Relaxed surfaces of Pb2Bi2O2S3 (C2/m)

Miller indices refer to the conventional cell with roughly a = 13.8 Å, b = 4.0 Å, c = 9.3 Å, beta = 124.6°. A slab's termination, or an adsorbate's site, needn't be the most stable one. Unless it was free, the lattice is the bulk crystal's, which may come from another functional.

A (20-1) slab (4 Bi, 4 O, 4 Pb and 6 S atoms), relaxed in r2SCAN+rVV10:
18
Lattice="3.9369 0 0 1.9684 7.7557 0 0 0 26.9013" pbc="T T F"
S 3.937 6.425 7.386
Bi 3.936 0.13 8.422
Pb 1.973 4.412 8.939
O 1.969 6.479 10.031
S 1.971 1.442 10.185
O 3.939 4.319 10.305
Pb 3.938 6.438 11.47
Bi 3.941 2.735 11.802
S 1.97 4.161 13.098
S 3.935 0.266 13.803
Bi 1.965 1.693 15.099
Pb 3.936 5.745 15.431
O 1.966 0.108 16.596
S 3.935 2.985 16.717
O 1.968 5.704 16.871
Pb 3.933 0.015 17.962
Bi 1.969 4.298 18.479
S 3.936 5.758 19.515

A (100) slab (12 Bi, 12 O, 12 Pb and 18 S atoms), relaxed in r2SCAN+rVV10:
54
Lattice="7.8738 0 0 0 9.1082 0 0 0 31.3124" pbc="T T F"
S 0.028 0.312 7.217
Pb 7.865 2.975 8.408
Pb 3.934 3.246 8.568
S 2.002 5.724 9.015
S 5.856 5.72 9.024
Bi 1.87 8.922 8.954
Bi 5.931 8.906 9.057
O 2.031 1.963 9.271
O 5.837 1.96 9.273
O 0.007 3.478 10.704
O 3.928 3.607 10.77
Bi 0.003 5.643 10.825
S 0.008 8.817 10.818
Bi 3.936 5.899 10.917
S 4.056 8.867 11.16
Pb 2.004 2.456 11.623
Pb 5.843 2.456 11.64
S 1.951 5.277 12.937
S 5.91 5.296 12.947
Pb 5.877 8.237 14.027
Pb 1.975 8.244 14.058
S 3.952 1.8 14.432
S 7.871 1.783 14.414
Bi 0.004 5.02 14.964
Bi 3.932 5.02 14.972
O 0.005 7.177 14.992
O 3.937 7.192 14.974
Bi 1.964 1.914 16.348
Bi 5.911 1.914 16.34
O 1.964 8.865 16.321
O 5.905 8.85 16.339
S 5.89 5.134 16.881
S 1.971 5.151 16.898
Pb 3.965 7.805 17.286
Pb 7.867 7.798 17.255
S 3.932 1.638 18.366
S 0.017 1.657 18.375
Pb 4 4.478 19.672
Pb 7.838 4.478 19.689
S 5.786 7.175 20.152
Bi 5.906 1.035 20.395
Bi 1.965 1.291 20.487
O 5.914 3.327 20.542
S 1.96 7.225 20.495
O 1.962 3.456 20.608
O 4.005 4.974 22.039
O 7.811 4.971 22.041
S 3.987 1.214 22.288
S 7.84 1.21 22.297
Bi 3.912 7.136 22.255
Bi 0.099 7.12 22.359
Pb 5.908 3.688 22.744
Pb 1.977 3.959 22.904
S 1.941 6.622 24.095

A (31-1) slab (8 Bi, 8 O, 8 Pb and 12 S atoms), relaxed in r2SCAN+rVV10:
36
Lattice="8.0016 0 0 2.8831 8.5006 0 0 0 25.084" pbc="T T F"
O 6.489 3.907 7.443
S 6.393 0.353 7.776
Bi 7.931 2.422 7.835
Pb 6.984 6.107 7.93
S 1.868 4.817 8.121
Bi 3.384 7.119 8.342
Pb 4.563 3.438 8.674
S 2.494 0.593 8.8
O 5.026 5.631 9.136
O 7.644 6.273 10.169
S 7.381 2.833 10.374
Pb 5.234 0.122 10.744
Bi 9.202 4.861 10.731
S 2.848 7.23 10.871
Bi 1.788 1.019 11.231
Pb 5.666 5.808 11.402
S 3.628 2.972 11.6
O 6.07 8.041 11.954
O 5.828 0.303 13.13
S 8.27 5.373 13.484
Pb 6.232 2.536 13.682
Bi 10.11 7.326 13.853
S 1.049 1.115 14.213
Pb 6.664 8.223 14.34
Bi 2.695 3.484 14.353
S 4.517 5.511 14.709
O 4.254 2.072 14.914
O 6.872 2.714 15.948
S 9.404 7.752 16.284
Pb 7.335 4.907 16.41
Bi 0.512 1.226 16.742
S 2.028 3.527 16.963
Pb 4.914 2.237 17.154
Bi 3.967 5.922 17.249
S 5.505 7.992 17.308
O 5.409 4.438 17.641

A (20-1) slab (6 Bi, 6 O, 6 Pb and 9 S atoms), relaxed in r2SCAN+rVV10 with the first 11 atoms held:
27
Lattice="3.9369 0 0 1.9684 7.7557 0 0 0 33.4984" pbc="T T F"
S 1.968 4.163 13.074
S 3.937 0.264 13.827
Bi 1.968 1.682 15.098
Pb 3.937 5.818 15.471
O 1.968 0.147 16.63
S 3.937 2.951 16.749
O 1.968 5.756 16.869
Pb 3.937 0.085 18.027
Bi 1.968 4.221 18.4
S 3.937 5.639 19.671
S 1.968 1.74 20.424
S 3.936 6.418 7.38
Bi 3.935 0.125 8.416
Pb 1.972 4.406 8.925
O 1.968 6.472 10.023
S 1.969 1.433 10.175
O 3.938 4.314 10.291
Pb 3.937 6.426 11.459
Bi 3.94 2.739 11.794
Bi 3.934 3.164 21.705
Pb 1.968 7.233 22.039
O 3.935 1.589 23.207
S 1.968 4.47 23.323
O 3.938 7.187 23.476
Pb 1.965 1.497 24.573
Bi 3.939 5.778 25.083
S 1.969 7.241 26.118
